Relaxed surfaces of InSiAsO6 (C2)

Miller indices refer to the conventional cell with roughly a = 10.1 Å, b = 9.2 Å, c = 5.4 Å, beta = 108.0°. A slab's termination, or an adsorbate's site, needn't be the most stable one. Unless it was free, the lattice is the bulk crystal's, which may come from another functional.

A (110) slab (4 As, 4 In, 24 O and 4 Si atoms), relaxed in r2SCAN with the first 15 atoms held:
36
Lattice="5.3408 0 0 1.5977 6.6475 0 0 0 26.9353" pbc="T T F"
O 4.693 4.238 10.966
O 1.985 4.143 11.092
As 3.397 4.066 12.039
O 6.011 6.216 12.197
In 2.67 0.701 12.701
O 3.513 2.61 12.801
O 3.394 5.356 13.124
O 0.928 1.252 13.812
O 6.192 3.969 14.034
In 1.598 5.882 14.231
O 3.545 0.363 14.71
Si 0.885 2.568 14.761
O 2.246 2.565 15.736
O 4.954 2.444 15.836
As 3.542 1.5 15.953
O 4.378 0.905 7.058
O 4.699 3.717 7.298
In 5.252 5.675 7.69
Si 4.507 2.241 7.95
O 3.41 6.556 8.15
O 5.79 2.141 9.032
O 3.143 2.28 8.958
As 1.836 1.187 9.219
O 6.128 5.885 9.517
O 1.85 0.668 10.806
Si 6.058 5.206 10.926
O 2.262 5.995 16.19
O 3.396 0.871 17.483
Si 2.446 5.468 17.661
O 3.832 4.55 17.825
O 1.217 4.354 18.038
O 2.486 6.607 18.803
As 5.119 4.475 18.946
In 4.568 1.004 19.152
O 4.904 2.989 19.745
O 5.207 5.832 19.933

A (100) slab (6 As, 6 In, 36 O and 6 Si atoms), relaxed in r2SCAN:
54
Lattice="5.3408 0 0 0 9.2012 0 0 0 30.8282" pbc="T T F"
O 2.954 0.18 7.111
O 0.268 0.412 7.222
O 1.425 6.98 7.306
As 1.56 8.532 7.66
Si 4.244 0.259 8.139
O 4.314 8.087 8.998
O 4.063 1.501 9.173
O 1.632 8.885 9.401
In 2.672 1.098 10.577
In 0.106 8.148 10.654
O 3.582 8.654 11.75
O 0.929 0.734 11.774
O 4.704 4.769 11.948
O 1.995 4.659 11.969
O 3.443 2.337 12.098
O 0.759 6.979 12.148
As 3.391 3.906 12.585
Si 0.712 5.476 12.639
Si 0.895 0.953 13.384
As 3.555 8.555 13.432
O 0.844 2.445 13.896
O 4.971 0.081 14.039
O 3.441 6.997 13.962
O 2.253 0.241 14.052
O 0.665 5.29 14.246
O 3.391 4.06 14.264
In 1.598 3.613 15.414
In 4.268 5.743 15.414
O 5.145 4.06 16.564
O 2.53 5.29 16.582
O 3.566 0.081 16.789
O 0.942 0.241 16.776
O 2.352 2.445 16.932
O 5.095 6.997 16.866
Si 2.3 0.953 17.444
As 4.981 8.555 17.397
As 5.145 3.906 18.243
Si 2.484 5.476 18.19
O 5.093 2.337 18.73
O 2.436 6.979 18.68
O 1.2 4.659 18.859
O 3.832 4.769 18.88
O 2.267 0.734 19.054
O 4.954 8.654 19.079
In 3.089 8.148 20.174
In 0.523 1.098 20.252
O 1.563 8.885 21.427
O 4.474 1.501 21.655
O 4.222 8.087 21.83
Si 4.292 0.259 22.69
As 1.636 8.532 23.168
O 1.771 6.98 23.522
O 2.927 0.412 23.606
O 0.242 0.18 23.718

A (11-1) slab (12 As, 12 In, 72 O and 12 Si atoms), relaxed in r2SCAN with the first 38 atoms held:
108
Lattice="7.6289 0 0 1.0807 13.6309 0 0 0 27.9452" pbc="T T F"
O 5.622 0.092 11.705
O 6.162 6.907 11.705
As 4.496 1.29 12.076
As 5.037 8.105 12.076
O 2.86 4.279 12.381
O 3.4 11.095 12.381
O 3.171 0.685 12.844
O 3.711 7.501 12.844
O 7.377 4.091 12.887
O 7.917 10.906 12.887
O 5.256 2.481 13.025
O 5.797 9.296 13.025
In 7.502 6.122 13.227
In 8.043 12.937 13.227
O 7.708 1.433 13.398
O 8.248 8.248 13.398
Si 6.813 2.776 13.556
Si 7.353 9.592 13.556
As 2.731 4.545 14.058
As 3.271 11.361 14.058
O 1.737 5.881 14.32
O 2.278 12.697 14.32
In 1.921 1.157 14.45
In 2.461 7.973 14.45
O 4.294 4.894 14.6
O 4.835 11.709 14.6
O 6.202 6.67 14.731
O 6.742 13.485 14.731
O 2.178 3.196 14.825
O 2.718 10.012 14.825
O 6.631 3.108 15.187
O 7.172 9.923 15.187
Si 4.964 6.109 15.535
Si 5.504 12.925 15.535
O 3.256 0.355 15.915
O 3.797 7.171 15.915
O 0.614 1.136 16.24
O 1.154 7.952 16.24
O 4.135 12.717 7.173
As 1.882 8.227 7.322
As 1.945 0.321 7.52
O 0.444 2.918 7.729
O 1.001 9.81 7.854
O 0.916 7.035 8.051
O 1.674 13.288 8.262
O 4.671 3.172 8.352
O 5.31 9.876 8.352
O 3.161 8.252 8.554
O 2.678 1.395 8.66
In 5.318 11.908 8.737
O 5.122 0.452 8.827
O 5.55 7.161 8.842
Si 4.232 1.799 9.04
Si 4.682 8.561 9.012
In 4.917 5.065 9.07
As 7.867 3.368 9.279
O 6.935 4.837 9.481
As 8.287 10.254 9.457
O 7.341 11.672 9.462
In 7.521 6.96 9.83
In 6.965 0.18 9.87
O 1.714 3.845 10.049
O 2.176 10.659 10.118
O 7.164 2.216 10.293
O 3.519 5.725 10.307
O 7.618 9.021 10.346
O 4.097 12.464 10.259
O 4.09 2.134 10.669
O 4.579 8.893 10.657
Si 2.27 5.042 11.018
Si 2.838 11.875 11.017
O 1.117 6.119 11.376
O 1.676 12.946 11.379
As 7.266 2.451 16.619
As 7.794 9.249 16.597
O 5.436 5.359 16.932
O 5.935 12.166 16.945
O 0.957 10.522 17.383
O 0.425 3.66 17.498
O 2.475 5.204 17.521
O 3.024 12.073 17.643
O 6.073 1.842 17.666
O 2.888 2.514 17.661
O 6.661 8.68 17.727
In 2.035 0.509 17.771
In 2.599 7.211 17.76
O 3.394 9.391 17.878
Si 2.451 10.686 18.083
Si 1.999 3.819 18.151
As 5.421 5.729 18.599
As 5.844 12.552 18.616
O 7.002 6.3 18.882
O 4.387 7.04 18.927
O 7.416 13.113 18.942
O 3.74 0.205 18.989
Si 6.674 1.104 19.142
O 0.619 1.189 19.14
O 1.283 8.033 19.126
Si 7.347 7.891 19.166
In 4.037 2.618 19.533
O 5.224 4.379 19.484
In 4.745 9.264 19.504
O 5.592 11.178 19.469
O 2.27 3.707 19.753
O 2.164 10.736 19.79
O 5.72 1.749 20.242
O 6.438 8.511 20.307
O 3.041 10.072 20.587

A (310) slab (8 As, 8 In, 48 O and 8 Si atoms), relaxed in r2SCAN with the first 46 atoms held:
72
Lattice="5.3408 0 0 1.5977 14.6121 0 0 0 31.1973" pbc="T T F"
In 1.598 13.568 11.392
As 3.397 4.255 11.636
O 3.513 2.611 11.653
O 0.928 0.943 11.936
O 5.143 14.354 12.332
O 0.67 6.098 12.754
O 3.394 4.911 13.189
O 2.344 12.949 13.213
Si 0.885 1.683 13.38
O 0.851 3.262 13.369
In 4.268 6.878 13.718
O 3.583 10.675 13.849
O 6.291 10.817 13.78
As 3.542 0.191 13.957
O 2.246 1.238 14.247
Si 2.31 11.704 14.185
O 4.954 1.084 14.281
In 1.598 4.877 14.414
O 5.111 8.533 14.675
As 4.995 10.176 14.658
O 2.525 6.864 14.958
O 5.023 13.504 14.963
O 5.143 5.663 15.354
O 2.268 12.019 15.776
O 2.344 4.258 16.234
O 4.991 10.832 16.21
Si 2.483 7.604 16.401
O 2.449 9.183 16.391
In 5.866 12.799 16.74
O 0.95 2.126 16.802
O 3.583 1.984 16.87
As 5.139 6.112 16.978
Si 2.31 3.013 17.206
O 1.21 7.005 17.303
O 3.843 7.159 17.268
In 3.195 10.798 17.435
As 4.995 1.485 17.679
O 6.709 14.454 17.696
O 5.023 4.813 17.984
O 4.123 12.785 17.979
O 1.4 11.585 18.375
O 2.268 3.328 18.797
O 4.991 2.141 19.232
O 2.449 0.492 19.412
Si 4.081 13.525 19.423
In 0.525 4.108 19.761
O 4.482 13.587 7.673
O 1.799 13.784 7.699
As 3.103 12.936 8.481
Si 5.783 13.936 8.623
O 2.998 11.356 8.675
O 4.054 0.821 9.249
O 5.835 12.89 9.863
O 3.157 13.866 9.999
O 0.791 7.188 10.332
In 2.63 0.969 10.667
O 4.681 4.922 10.78
O 1.954 4.719 10.877
Si 0.717 5.867 11.1
As 1.402 11.957 20.092
O 2.801 12.943 20.271
O 5.447 13.071 20.255
In 3.113 2.065 20.458
O 4.525 5.037 20.952
O 1.385 10.624 20.978
O 1.595 3.219 21.365
O 4.265 2.633 21.994
Si 4.326 4.217 22.341
As 1.669 3.501 23.116
O 2.958 4.673 23.141
O 5.613 4.484 23.343
O 1.822 2.176 23.994
